Relaxed structures: Ti3Nb2Ge3

In Ti3Nb2Ge3, one Ti atom in 12 was replaced by V, Hf or Ta. All runs used one cell of 32 atoms, in which the atoms and the lattice relaxed.

V substituting for Ti in Ti3Nb2Ge3 (P63/mcm), 1 in 12, spin-polarized, relaxed in r2SCAN:
{"group": "Amm2", "cell": {"a": 10.599, "b": 13.141, "c": 7.674}, "sites": [["Ge", "2a", 0, 0, 0.6186], ["Ge", "2b", 0.5, 0, 0.6184], ["Ge", "4c", 0.2511, 0, 0.381], ["Ge", "4d", 0, 0.1904, 0.1904], ["Ge", "4e", 0.5, 0.1878, 0.1908], ["Ge", "8f", 0.2499, 0.1904, 0.809], ["Nb", "8f", 0.1252, 0.1671, 0.4996], ["Nb", "8f", 0.3753, 0.1676, 0.5007], ["Ti", "2a", 0, 0, 0.2631], ["Ti", "4c", 0.2494, 0, 0.7362], ["Ti", "4d", 0, 0.1287, 0.8706], ["Ti", "4e", 0.5, 0.1289, 0.8698], ["Ti", "8f", 0.2498, 0.1281, 0.1284], ["V", "2b", 0.5, 0, 0.2713]]}

V substituting for Ti in Ti3Nb2Ge3 (P63/mcm), 1 in 12, spin-polarized, relaxed in PBEsol:
{"group": "Amm2", "cell": {"a": 10.51, "b": 13.03, "c": 7.62}, "sites": [["Ge", "2a", 0, 0, 0.6198], ["Ge", "2b", 0.5, 0, 0.6172], ["Ge", "4c", 0.2472, 0, 0.3818], ["Ge", "4d", 0, 0.1873, 0.1914], ["Ge", "4e", 0.5, 0.191, 0.1904], ["Ge", "8f", 0.25, 0.1913, 0.808], ["Nb", "8f", 0.1244, 0.1674, 0.5008], ["Nb", "8f", 0.3746, 0.167, 0.4992], ["Ti", "2b", 0.5, 0, 0.261], ["Ti", "4c", 0.2518, 0, 0.7379], ["Ti", "4d", 0, 0.1295, 0.8706], ["Ti", "4e", 0.5, 0.1283, 0.8709], ["Ti", "8f", 0.2496, 0.127, 0.1268], ["V", "2a", 0, 0, 0.2767]]}

Hf substituting for Ti in Ti3Nb2Ge3 (P63/mcm), 1 in 12, relaxed in r2SCAN:
{"group": "Amm2", "cell": {"a": 10.621, "b": 13.379, "c": 7.593}, "sites": [["Ge", "2a", 0, 0, 0.6196], ["Ge", "2b", 0.5, 0, 0.6187], ["Ge", "4c", 0.2471, 0, 0.3821], ["Ge", "4d", 0, 0.1898, 0.1897], ["Ge", "4e", 0.5, 0.1956, 0.1898], ["Ge", "8f", 0.2501, 0.19, 0.8108], ["Hf", "2b", 0.5, 0, 0.2409], ["Nb", "8f", 0.1246, 0.1662, 0.5005], ["Nb", "8f", 0.3743, 0.1655, 0.4992], ["Ti", "2a", 0, 0, 0.2559], ["Ti", "4c", 0.251, 0, 0.7464], ["Ti", "4d", 0, 0.1316, 0.8679], ["Ti", "4e", 0.5, 0.1303, 0.8699], ["Ti", "8f", 0.2497, 0.1323, 0.1328]]}

Hf substituting for Ti in Ti3Nb2Ge3 (P63/mcm), 1 in 12, relaxed in PBEsol:
{"group": "Amm2", "cell": {"a": 10.535, "b": 13.292, "c": 7.537}, "sites": [["Ge", "2a", 0, 0, 0.6181], ["Ge", "2b", 0.5, 0, 0.6176], ["Ge", "4c", 0.247, 0, 0.3835], ["Ge", "4d", 0, 0.1905, 0.1903], ["Ge", "4e", 0.5, 0.1963, 0.1903], ["Ge", "8f", 0.2502, 0.1906, 0.8103], ["Hf", "2b", 0.5, 0, 0.2384], ["Nb", "8f", 0.1246, 0.1662, 0.5005], ["Nb", "8f", 0.3743, 0.1654, 0.4991], ["Ti", "2a", 0, 0, 0.2539], ["Ti", "4c", 0.2511, 0, 0.7485], ["Ti", "4d", 0, 0.131, 0.8685], ["Ti", "4e", 0.5, 0.1299, 0.8703], ["Ti", "8f", 0.2496, 0.1317, 0.1323]]}

Ta substituting for Ti in Ti3Nb2Ge3 (P63/mcm), 1 in 12, relaxed in r2SCAN:
{"group": "Amm2", "cell": {"a": 10.604, "b": 13.202, "c": 7.656}, "sites": [["Ge", "2a", 0, 0, 0.6224], ["Ge", "2b", 0.5, 0, 0.6185], ["Ge", "4c", 0.2504, 0, 0.381], ["Ge", "4d", 0, 0.1936, 0.1918], ["Ge", "4e", 0.5, 0.1901, 0.1894], ["Ge", "8f", 0.2497, 0.1905, 0.8093], ["Nb", "8f", 0.1251, 0.1662, 0.4999], ["Nb", "8f", 0.3749, 0.167, 0.4994], ["Ta", "2a", 0, 0, 0.2623], ["Ti", "2b", 0.5, 0, 0.2599], ["Ti", "4c", 0.2522, 0, 0.7383], ["Ti", "4d", 0, 0.1285, 0.8742], ["Ti", "4e", 0.5, 0.1298, 0.8691], ["Ti", "8f", 0.2483, 0.129, 0.1287]]}

Ta substituting for Ti in Ti3Nb2Ge3 (P63/mcm), 1 in 12, relaxed in PBEsol:
{"group": "Amm2", "cell": {"a": 10.52, "b": 13.126, "c": 7.597}, "sites": [["Ge", "2a", 0, 0, 0.6212], ["Ge", "2b", 0.5, 0, 0.6172], ["Ge", "4c", 0.2506, 0, 0.3821], ["Ge", "4d", 0, 0.1944, 0.1923], ["Ge", "4e", 0.5, 0.1907, 0.19], ["Ge", "8f", 0.2497, 0.191, 0.8088], ["Nb", "8f", 0.1251, 0.1661, 0.4998], ["Nb", "8f", 0.3749, 0.1669, 0.4994], ["Ta", "2a", 0, 0, 0.26], ["Ti", "2b", 0.5, 0, 0.258], ["Ti", "4c", 0.252, 0, 0.7401], ["Ti", "4d", 0, 0.1279, 0.8749], ["Ti", "4e", 0.5, 0.1292, 0.8696], ["Ti", "8f", 0.2484, 0.1286, 0.1284]]}
